Relaxed structures from a DFT study of N2H4 adsorbed on Ir(111) precovered with 1.2 (MeCp) per nm²

They can include metastable forms and reference structures, such as a clean host or a free molecule. Learned potentials proposed many of the starting structures, and made any amorphous part.

A slab (C12H18Ir150N2), relaxed in rev-vdW-DF2 with the first 100 atoms held:
182
Lattice="13.643 0 0 -6.8215 11.8152 0 0 0 27.5" pbc="T T F"
Ir 1.364 0.788 6
Ir 4.093 0.788 6
Ir 6.821 0.788 6
Ir 9.55 0.788 6
Ir 12.279 0.788 6
Ir 0 3.151 6
Ir 2.729 3.151 6
Ir 5.457 3.151 6
Ir 8.186 3.151 6
Ir 10.914 3.151 6
Ir -1.364 5.514 6
Ir 1.364 5.514 6
Ir 4.093 5.514 6
Ir 6.822 5.514 6
Ir 9.55 5.514 6
Ir -2.729 7.877 6
Ir 0 7.877 6
Ir 2.729 7.877 6
Ir 5.457 7.877 6
Ir 8.186 7.877 6
Ir -4.093 10.24 6
Ir -1.364 10.24 6
Ir 1.364 10.24 6
Ir 4.093 10.24 6
Ir 6.822 10.24 6
Ir 0 0 8.228
Ir 2.729 0 8.228
Ir 5.457 0 8.228
Ir 8.186 0 8.228
Ir 10.914 0 8.228
Ir -1.364 2.363 8.228
Ir 1.364 2.363 8.228
Ir 4.093 2.363 8.228
Ir 6.822 2.363 8.228
Ir 9.55 2.363 8.228
Ir -2.729 4.726 8.228
Ir 0 4.726 8.228
Ir 2.729 4.726 8.228
Ir 5.457 4.726 8.228
Ir 8.186 4.726 8.228
Ir -4.093 7.089 8.228
Ir -1.364 7.089 8.228
Ir 1.364 7.089 8.228
Ir 4.093 7.089 8.228
Ir 6.821 7.089 8.228
Ir -5.457 9.452 8.228
Ir -2.729 9.452 8.228
Ir 0 9.452 8.228
Ir 2.729 9.452 8.228
Ir 5.457 9.452 8.228
Ir 0 1.575 10.456
Ir 2.729 1.575 10.456
Ir 5.457 1.575 10.456
Ir 8.186 1.575 10.456
Ir 10.914 1.575 10.456
Ir -1.364 3.938 10.456
Ir 1.364 3.938 10.456
Ir 4.093 3.938 10.456
Ir 6.822 3.938 10.456
Ir 9.55 3.938 10.456
Ir -2.729 6.301 10.456
Ir 0 6.301 10.456
Ir 2.729 6.301 10.456
Ir 5.457 6.301 10.456
Ir 8.186 6.301 10.456
Ir -4.093 8.665 10.456
Ir -1.364 8.665 10.456
Ir 1.364 8.665 10.456
Ir 4.093 8.665 10.456
Ir 6.821 8.665 10.456
Ir -5.457 11.027 10.456
Ir -2.729 11.027 10.456
Ir 0 11.027 10.456
Ir 2.729 11.027 10.456
Ir 5.457 11.027 10.456
Ir 1.364 0.788 12.684
Ir 4.093 0.788 12.684
Ir 6.821 0.788 12.684
Ir 9.55 0.788 12.684
Ir 12.279 0.788 12.684
Ir 0 3.151 12.684
Ir 2.729 3.151 12.684
Ir 5.457 3.151 12.684
Ir 8.186 3.151 12.684
Ir 10.914 3.151 12.684
Ir -1.364 5.514 12.684
Ir 1.364 5.514 12.684
Ir 4.093 5.514 12.684
Ir 6.822 5.514 12.684
Ir 9.55 5.514 12.684
Ir -2.729 7.877 12.684
Ir 0 7.877 12.684
Ir 2.729 7.877 12.684
Ir 5.457 7.877 12.684
Ir 8.186 7.877 12.684
Ir -4.093 10.24 12.684
Ir -1.364 10.24 12.684
Ir 1.364 10.24 12.684
Ir 4.093 10.24 12.684
Ir 6.822 10.24 12.684
Ir 5.461 0.004 14.916
Ir -1.36 2.369 14.906
Ir 1.369 2.361 14.897
Ir 4.115 2.356 14.918
Ir 6.811 2.357 14.913
Ir 9.547 2.363 14.9
Ir -2.724 4.727 14.913
Ir -0.006 4.72 14.911
Ir 2.735 4.727 14.891
Ir 5.465 4.728 14.905
Ir 8.189 4.746 14.915
Ir -1.367 7.093 14.899
Ir 1.367 7.09 14.89
Ir 4.108 7.086 14.906
Ir 6.826 7.09 14.918
Ir 9.534 7.083 14.908
Ir 5.477 9.445 14.92
Ir 8.179 9.441 14.912
Ir -2.728 9.46 14.911
Ir 0.004 9.471 14.913
Ir 2.731 9.452 14.896
Ir -6.817 11.808 14.888
Ir -4.08 11.809 14.909
Ir 1.35 11.81 14.906
Ir 4.094 11.813 14.893
Ir 0.012 1.564 17.077
Ir 2.692 1.595 17.063
Ir 8.227 1.592 17.053
Ir 10.909 1.565 17.081
Ir 1.38 3.939 17.076
Ir 6.827 3.926 17.058
Ir 9.556 3.925 17.075
Ir 4.077 3.953 17.075
Ir -2.711 6.303 17.073
Ir 0.009 6.313 17.076
Ir 2.713 6.297 17.079
Ir 5.428 6.286 17.149
Ir -1.362 8.625 17.063
Ir -4.067 8.673 17.055
Ir 1.384 8.654 17.077
Ir 4.06 8.682 17.058
Ir 2.749 11.021 17.07
Ir -5.468 11.05 17.073
Ir 5.455 11.056 17.079
Ir -1.357 3.938 17.161
Ir -2.751 11.015 17.157
Ir 5.446 1.601 17.266
Ir 8.203 6.283 17.28
Ir 6.806 8.695 17.265
Ir 0.019 11.004 17.265
C 5.907 6.559 19.212
C -2.249 11.3 19.216
C 4.782 0.974 19.26
C 6.187 1.276 19.306
N -1.366 3.885 19.302
C 7.307 6.012 19.265
C 8.261 7.087 19.316
C 6.102 8.049 19.255
C 7.502 8.369 19.312
C -0.855 10.738 19.26
C 0.11 11.802 19.305
H -1.023 2.955 19.574
H 11.294 3.937 19.596
H 4.009 1.629 19.669
H 6.609 2.18 19.748
H 7.497 5.019 19.68
H -0.924 5.776 19.703
H 5.319 8.699 19.653
H -0.672 9.742 19.668
H 1.107 11.714 19.739
H 0.346 4.773 19.758
H 9.253 7.011 19.764
H 7.903 9.277 19.76
N -0.63 4.861 20.084
H 4.811 4.888 20.052
H 3.915 6.421 20.056
H -3.327 9.639 20.087
H -4.233 11.176 20.076
C 4.911 5.975 20.196
C -3.237 10.729 20.214
H 5.241 6.165 21.235
H -2.902 10.932 21.249

A slab (C12H18Ir150N2), relaxed in rev-vdW-DF2 with the first 100 atoms held:
182
Lattice="13.643 0 0 -6.8215 11.8152 0 0 0 27.5" pbc="T T F"
Ir 1.364 0.788 6
Ir 4.093 0.788 6
Ir 6.821 0.788 6
Ir 9.55 0.788 6
Ir 12.279 0.788 6
Ir 0 3.151 6
Ir 2.729 3.151 6
Ir 5.457 3.151 6
Ir 8.186 3.151 6
Ir 10.914 3.151 6
Ir -1.364 5.514 6
Ir 1.364 5.514 6
Ir 4.093 5.514 6
Ir 6.822 5.514 6
Ir 9.55 5.514 6
Ir -2.729 7.877 6
Ir 0 7.877 6
Ir 2.729 7.877 6
Ir 5.457 7.877 6
Ir 8.186 7.877 6
Ir -4.093 10.24 6
Ir -1.364 10.24 6
Ir 1.364 10.24 6
Ir 4.093 10.24 6
Ir 6.822 10.24 6
Ir 0 0 8.228
Ir 2.729 0 8.228
Ir 5.457 0 8.228
Ir 8.186 0 8.228
Ir 10.914 0 8.228
Ir -1.364 2.363 8.228
Ir 1.364 2.363 8.228
Ir 4.093 2.363 8.228
Ir 6.822 2.363 8.228
Ir 9.55 2.363 8.228
Ir -2.729 4.726 8.228
Ir 0 4.726 8.228
Ir 2.729 4.726 8.228
Ir 5.457 4.726 8.228
Ir 8.186 4.726 8.228
Ir -4.093 7.089 8.228
Ir -1.364 7.089 8.228
Ir 1.364 7.089 8.228
Ir 4.093 7.089 8.228
Ir 6.821 7.089 8.228
Ir -5.457 9.452 8.228
Ir -2.729 9.452 8.228
Ir 0 9.452 8.228
Ir 2.729 9.452 8.228
Ir 5.457 9.452 8.228
Ir 0 1.575 10.456
Ir 2.729 1.575 10.456
Ir 5.457 1.575 10.456
Ir 8.186 1.575 10.456
Ir 10.914 1.575 10.456
Ir -1.364 3.938 10.456
Ir 1.364 3.938 10.456
Ir 4.093 3.938 10.456
Ir 6.822 3.938 10.456
Ir 9.55 3.938 10.456
Ir -2.729 6.301 10.456
Ir 0 6.301 10.456
Ir 2.729 6.301 10.456
Ir 5.457 6.301 10.456
Ir 8.186 6.301 10.456
Ir -4.093 8.665 10.456
Ir -1.364 8.665 10.456
Ir 1.364 8.665 10.456
Ir 4.093 8.665 10.456
Ir 6.821 8.665 10.456
Ir -5.457 11.027 10.456
Ir -2.729 11.027 10.456
Ir 0 11.027 10.456
Ir 2.729 11.027 10.456
Ir 5.457 11.027 10.456
Ir 1.364 0.788 12.684
Ir 4.093 0.788 12.684
Ir 6.821 0.788 12.684
Ir 9.55 0.788 12.684
Ir 12.279 0.788 12.684
Ir 0 3.151 12.684
Ir 2.729 3.151 12.684
Ir 5.457 3.151 12.684
Ir 8.186 3.151 12.684
Ir 10.914 3.151 12.684
Ir -1.364 5.514 12.684
Ir 1.364 5.514 12.684
Ir 4.093 5.514 12.684
Ir 6.822 5.514 12.684
Ir 9.55 5.514 12.684
Ir -2.729 7.877 12.684
Ir 0 7.877 12.684
Ir 2.729 7.877 12.684
Ir 5.457 7.877 12.684
Ir 8.186 7.877 12.684
Ir -4.093 10.24 12.684
Ir -1.364 10.24 12.684
Ir 1.364 10.24 12.684
Ir 4.093 10.24 12.684
Ir 6.822 10.24 12.684
Ir 0.004 0.014 14.929
Ir 1.358 2.358 14.914
Ir 4.091 2.363 14.893
Ir 6.819 2.363 14.893
Ir 9.547 2.366 14.887
Ir 12.271 2.359 14.885
Ir -2.714 4.723 14.93
Ir -0.001 4.723 14.909
Ir 2.731 4.745 14.903
Ir 5.456 4.74 14.906
Ir 8.188 4.733 14.889
Ir -4.094 7.108 14.918
Ir -1.363 7.098 14.913
Ir 1.381 7.082 14.911
Ir 4.093 7.094 14.916
Ir 6.818 7.092 14.906
Ir -5.446 9.447 14.913
Ir -0.008 9.446 14.909
Ir 2.744 9.441 14.911
Ir 5.447 9.449 14.915
Ir -2.732 9.454 14.916
Ir -4.081 11.806 14.912
Ir -1.381 11.808 14.912
Ir 1.36 11.809 14.896
Ir 4.094 11.802 14.881
Ir 1.343 8.684 17.048
Ir -0.01 1.578 17.143
Ir 2.743 1.596 17.078
Ir 5.46 1.6 17.079
Ir 8.184 1.582 17.083
Ir 10.868 1.55 17.06
Ir -1.369 3.938 17.137
Ir 1.386 3.947 17.068
Ir 4.099 3.904 17.056
Ir 6.835 3.931 17.078
Ir 9.534 3.928 17.081
Ir -2.732 6.272 17.069
Ir -0.003 6.296 17.076
Ir 8.182 6.277 17.075
Ir 6.832 8.675 17.055
Ir -5.483 11.043 17.055
Ir 0.033 11.05 17.058
Ir 5.448 11.048 17.082
Ir 2.723 11.051 17.072
Ir 5.489 6.289 17.15
Ir -1.337 8.65 17.16
Ir 2.719 6.285 17.273
Ir -4.114 8.644 17.278
Ir 4.101 8.697 17.276
Ir -2.718 11.06 17.27
N -0.279 2.141 19.198
N -1.127 3.363 19.195
C 5.019 6.58 19.211
C -1.839 8.937 19.214
C 3.63 6.006 19.258
C 2.654 7.061 19.313
C 4.794 8.067 19.259
C -3.237 8.381 19.261
C 3.386 8.359 19.312
C -4.197 9.454 19.311
C -2.04 10.427 19.258
C -3.443 10.738 19.309
H 11.582 3.107 19.548
H 0.645 2.393 19.579
H 3.465 5.003 19.657
H -3.423 7.388 19.676
H 5.561 8.729 19.669
H -1.262 11.078 19.663
H -0.729 1.409 19.765
H -0.695 4.086 19.787
H 1.667 6.962 19.763
H 2.96 9.26 19.756
H -5.189 9.372 19.757
H -3.852 11.647 19.752
H 7.014 6.468 20.047
H 6.136 4.926 20.058
H -0.739 7.284 20.074
H 0.134 8.837 20.095
C 6.023 6.012 20.194
C -0.855 8.37 20.217
H 5.696 6.206 21.234
H -1.204 8.555 21.252

A slab (C12H18Ir150N2), relaxed in rev-vdW-DF2 with the first 100 atoms held:
182
Lattice="13.643 0 0 -6.8215 11.8152 0 0 0 27.5" pbc="T T F"
Ir 1.364 0.788 6
Ir 4.093 0.788 6
Ir 6.821 0.788 6
Ir 9.55 0.788 6
Ir 12.279 0.788 6
Ir 0 3.151 6
Ir 2.729 3.151 6
Ir 5.457 3.151 6
Ir 8.186 3.151 6
Ir 10.914 3.151 6
Ir -1.364 5.514 6
Ir 1.364 5.514 6
Ir 4.093 5.514 6
Ir 6.822 5.514 6
Ir 9.55 5.514 6
Ir -2.729 7.877 6
Ir 0 7.877 6
Ir 2.729 7.877 6
Ir 5.457 7.877 6
Ir 8.186 7.877 6
Ir -4.093 10.24 6
Ir -1.364 10.24 6
Ir 1.364 10.24 6
Ir 4.093 10.24 6
Ir 6.822 10.24 6
Ir 0 0 8.228
Ir 2.729 0 8.228
Ir 5.457 0 8.228
Ir 8.186 0 8.228
Ir 10.914 0 8.228
Ir -1.364 2.363 8.228
Ir 1.364 2.363 8.228
Ir 4.093 2.363 8.228
Ir 6.822 2.363 8.228
Ir 9.55 2.363 8.228
Ir -2.729 4.726 8.228
Ir 0 4.726 8.228
Ir 2.729 4.726 8.228
Ir 5.457 4.726 8.228
Ir 8.186 4.726 8.228
Ir -4.093 7.089 8.228
Ir -1.364 7.089 8.228
Ir 1.364 7.089 8.228
Ir 4.093 7.089 8.228
Ir 6.821 7.089 8.228
Ir -5.457 9.452 8.228
Ir -2.729 9.452 8.228
Ir 0 9.452 8.228
Ir 2.729 9.452 8.228
Ir 5.457 9.452 8.228
Ir 0 1.575 10.456
Ir 2.729 1.575 10.456
Ir 5.457 1.575 10.456
Ir 8.186 1.575 10.456
Ir 10.914 1.575 10.456
Ir -1.364 3.938 10.456
Ir 1.364 3.938 10.456
Ir 4.093 3.938 10.456
Ir 6.822 3.938 10.456
Ir 9.55 3.938 10.456
Ir -2.729 6.301 10.456
Ir 0 6.301 10.456
Ir 2.729 6.301 10.456
Ir 5.457 6.301 10.456
Ir 8.186 6.301 10.456
Ir -4.093 8.665 10.456
Ir -1.364 8.665 10.456
Ir 1.364 8.665 10.456
Ir 4.093 8.665 10.456
Ir 6.821 8.665 10.456
Ir -5.457 11.027 10.456
Ir -2.729 11.027 10.456
Ir 0 11.027 10.456
Ir 2.729 11.027 10.456
Ir 5.457 11.027 10.456
Ir 1.364 0.788 12.684
Ir 4.093 0.788 12.684
Ir 6.821 0.788 12.684
Ir 9.55 0.788 12.684
Ir 12.279 0.788 12.684
Ir 0 3.151 12.684
Ir 2.729 3.151 12.684
Ir 5.457 3.151 12.684
Ir 8.186 3.151 12.684
Ir 10.914 3.151 12.684
Ir -1.364 5.514 12.684
Ir 1.364 5.514 12.684
Ir 4.093 5.514 12.684
Ir 6.822 5.514 12.684
Ir 9.55 5.514 12.684
Ir -2.729 7.877 12.684
Ir 0 7.877 12.684
Ir 2.729 7.877 12.684
Ir 5.457 7.877 12.684
Ir 8.186 7.877 12.684
Ir -4.093 10.24 12.684
Ir -1.364 10.24 12.684
Ir 1.364 10.24 12.684
Ir 4.093 10.24 12.684
Ir 6.822 10.24 12.684
Ir 5.455 -0.001 14.918
Ir 4.107 2.348 14.904
Ir -1.363 2.363 14.906
Ir 1.366 2.359 14.899
Ir 6.807 2.352 14.913
Ir 9.55 2.358 14.898
Ir -2.722 4.72 14.915
Ir -0.008 4.719 14.909
Ir 2.731 4.727 14.893
Ir 5.457 4.725 14.899
Ir 8.184 4.728 14.89
Ir -1.365 7.093 14.897
Ir 1.37 7.093 14.886
Ir 4.098 7.109 14.913
Ir 6.819 7.11 14.912
Ir 9.546 7.092 14.888
Ir 2.743 9.442 14.92
Ir 5.458 9.45 14.92
Ir 8.178 9.443 14.919
Ir -2.731 9.472 14.921
Ir -0.001 9.465 14.91
Ir -4.081 11.807 14.912
Ir 1.357 11.811 14.909
Ir 4.099 11.806 14.902
Ir 6.818 11.805 14.901
Ir 0.012 1.578 17.077
Ir 2.694 1.6 17.051
Ir 8.221 1.597 17.063
Ir 10.904 1.577 17.076
Ir 1.379 3.935 17.081
Ir 9.536 3.941 17.08
Ir 4.088 3.96 17.068
Ir 6.828 3.96 17.078
Ir -2.735 6.307 17.078
Ir 0.007 6.313 17.072
Ir 2.703 6.284 17.074
Ir 5.458 6.263 17.05
Ir 8.206 6.286 17.075
Ir -4.091 8.635 17.078
Ir -1.362 8.62 17.069
Ir 1.355 8.646 17.075
Ir -5.447 11.038 17.052
Ir 2.712 11.042 17.055
Ir 5.46 11.062 17.149
Ir -1.364 3.943 17.158
Ir 0.025 11.014 17.159
Ir 5.467 1.605 17.261
Ir 4.062 8.648 17.296
Ir 6.841 8.651 17.276
Ir -2.741 11.005 17.268
C 5.476 10.482 19.192
C -0.475 11.309 19.216
C 3.988 0 19.306
C 6.138 0.982 19.257
C 4.734 1.288 19.303
N -1.383 3.909 19.3
C 6.197 8.2 19.322
C 4.287 9.582 19.282
C 6.654 9.562 19.272
C -1.87 10.748 19.261
C 4.699 8.204 19.368
H -0.988 3.003 19.582
H 11.273 3.91 19.587
H 6.912 1.638 19.662
H 4.314 2.196 19.738
H 0.263 4.931 19.715
H -1.091 5.824 19.72
H -2.052 9.752 19.674
H 3.339 9.934 19.692
H 7.614 9.892 19.671
H -3.828 11.734 19.746
H 6.766 7.379 19.761
H 5.485 11.374 19.83
H 4.236 6.145 19.868
N -0.706 4.933 20.073
H 2.876 7.279 20.065
H 0.657 9.662 20.059
H 1.494 11.237 20.104
C 3.964 7.167 20.173
C 0.517 10.743 20.214
H 4.225 7.288 21.241
H 0.159 10.907 21.248

A slab (C12H18Ir150N2), relaxed in rev-vdW-DF2 with the first 100 atoms held:
182
Lattice="13.643 0 0 -6.8215 11.8152 0 0 0 27.5" pbc="T T F"
Ir 1.364 0.788 6
Ir 4.093 0.788 6
Ir 6.821 0.788 6
Ir 9.55 0.788 6
Ir 12.279 0.788 6
Ir 0 3.151 6
Ir 2.729 3.151 6
Ir 5.457 3.151 6
Ir 8.186 3.151 6
Ir 10.914 3.151 6
Ir -1.364 5.514 6
Ir 1.364 5.514 6
Ir 4.093 5.514 6
Ir 6.822 5.514 6
Ir 9.55 5.514 6
Ir -2.729 7.877 6
Ir 0 7.877 6
Ir 2.729 7.877 6
Ir 5.457 7.877 6
Ir 8.186 7.877 6
Ir -4.093 10.24 6
Ir -1.364 10.24 6
Ir 1.364 10.24 6
Ir 4.093 10.24 6
Ir 6.822 10.24 6
Ir 0 0 8.228
Ir 2.729 0 8.228
Ir 5.457 0 8.228
Ir 8.186 0 8.228
Ir 10.914 0 8.228
Ir -1.364 2.363 8.228
Ir 1.364 2.363 8.228
Ir 4.093 2.363 8.228
Ir 6.822 2.363 8.228
Ir 9.55 2.363 8.228
Ir -2.729 4.726 8.228
Ir 0 4.726 8.228
Ir 2.729 4.726 8.228
Ir 5.457 4.726 8.228
Ir 8.186 4.726 8.228
Ir -4.093 7.089 8.228
Ir -1.364 7.089 8.228
Ir 1.364 7.089 8.228
Ir 4.093 7.089 8.228
Ir 6.821 7.089 8.228
Ir -5.457 9.452 8.228
Ir -2.729 9.452 8.228
Ir 0 9.452 8.228
Ir 2.729 9.452 8.228
Ir 5.457 9.452 8.228
Ir 0 1.575 10.456
Ir 2.729 1.575 10.456
Ir 5.457 1.575 10.456
Ir 8.186 1.575 10.456
Ir 10.914 1.575 10.456
Ir -1.364 3.938 10.456
Ir 1.364 3.938 10.456
Ir 4.093 3.938 10.456
Ir 6.822 3.938 10.456
Ir 9.55 3.938 10.456
Ir -2.729 6.301 10.456
Ir 0 6.301 10.456
Ir 2.729 6.301 10.456
Ir 5.457 6.301 10.456
Ir 8.186 6.301 10.456
Ir -4.093 8.665 10.456
Ir -1.364 8.665 10.456
Ir 1.364 8.665 10.456
Ir 4.093 8.665 10.456
Ir 6.821 8.665 10.456
Ir -5.457 11.027 10.456
Ir -2.729 11.027 10.456
Ir 0 11.027 10.456
Ir 2.729 11.027 10.456
Ir 5.457 11.027 10.456
Ir 1.364 0.788 12.684
Ir 4.093 0.788 12.684
Ir 6.821 0.788 12.684
Ir 9.55 0.788 12.684
Ir 12.279 0.788 12.684
Ir 0 3.151 12.684
Ir 2.729 3.151 12.684
Ir 5.457 3.151 12.684
Ir 8.186 3.151 12.684
Ir 10.914 3.151 12.684
Ir -1.364 5.514 12.684
Ir 1.364 5.514 12.684
Ir 4.093 5.514 12.684
Ir 6.822 5.514 12.684
Ir 9.55 5.514 12.684
Ir -2.729 7.877 12.684
Ir 0 7.877 12.684
Ir 2.729 7.877 12.684
Ir 5.457 7.877 12.684
Ir 8.186 7.877 12.684
Ir -4.093 10.24 12.684
Ir -1.364 10.24 12.684
Ir 1.364 10.24 12.684
Ir 4.093 10.24 12.684
Ir 6.822 10.24 12.684
Ir -0.001 0.015 14.902
Ir 5.451 0.001 14.916
Ir 8.195 0.009 14.877
Ir 10.916 0.025 14.924
Ir -1.365 2.367 14.92
Ir 1.361 2.362 14.905
Ir 4.096 2.378 14.915
Ir 6.822 2.38 14.911
Ir 9.565 2.363 14.906
Ir -2.714 4.718 14.908
Ir -0.014 4.724 14.917
Ir 2.737 4.713 14.92
Ir 5.458 4.721 14.918
Ir 8.171 4.707 14.927
Ir -1.362 7.1 14.918
Ir 1.368 7.088 14.9
Ir 4.1 7.079 14.901
Ir 6.814 7.079 14.899
Ir 9.549 7.079 14.887
Ir -2.737 9.447 14.885
Ir -0.007 9.448 14.905
Ir 2.732 9.454 14.893
Ir 5.458 9.45 14.893
Ir 8.179 9.455 14.89
Ir -4.081 11.811 14.925
Ir 9.54 3.946 17.049
Ir 5.47 1.547 17.062
Ir 2.714 1.565 17.076
Ir 8.192 1.554 17.064
Ir 1.376 3.949 17.059
Ir -2.733 6.323 17.072
Ir 0.006 6.324 17.082
Ir 2.7 6.331 17.059
Ir 8.215 6.319 17.051
Ir -4.135 8.641 17.065
Ir -1.369 8.667 17.131
Ir 1.379 8.668 17.09
Ir 4.087 8.672 17.073
Ir 6.819 8.678 17.081
Ir -5.461 11.014 17.082
Ir -2.725 11.024 17.135
Ir 2.711 11.014 17.079
Ir 5.466 10.988 17.052
Ir 0.041 11.051 17.063
Ir 0.021 1.551 17.16
Ir 5.464 6.332 17.15
Ir 10.903 1.543 17.305
Ir 4.063 3.935 17.26
Ir 6.851 3.945 17.313
Ir -1.357 3.97 17.266
C -0.501 1.872 19.202
C 5.447 5.739 19.198
N -1.604 9.234 19.191
N -2.464 10.444 19.197
C 11.752 1.307 19.33
C 10.812 2.401 19.323
C -0.672 3.357 19.262
C 4.653 3.479 19.305
C 6.141 3.453 19.328
C -2.073 3.682 19.304
C 6.625 4.811 19.334
C 4.243 4.857 19.259
H -0.672 9.498 19.541
H -3.394 10.174 19.547
H 3.287 5.221 19.64
H 4.055 2.676 19.738
H 0.113 4.008 19.653
H -2.479 4.598 19.736
H 8.235 6.209 19.732
H 5.35 11.03 19.719
H 0.268 1.429 19.848
H 9.819 2.329 19.773
H 6.689 2.622 19.779
H 5.447 6.633 19.835
H -2.026 8.502 19.778
H -2.039 11.168 19.792
H 3.663 11.508 20.022
C 11.528 0.031 20.091
H 8.641 4.506 20.06
C 7.835 5.251 20.109
H 11.782 0.202 21.155
H 7.547 5.396 21.168
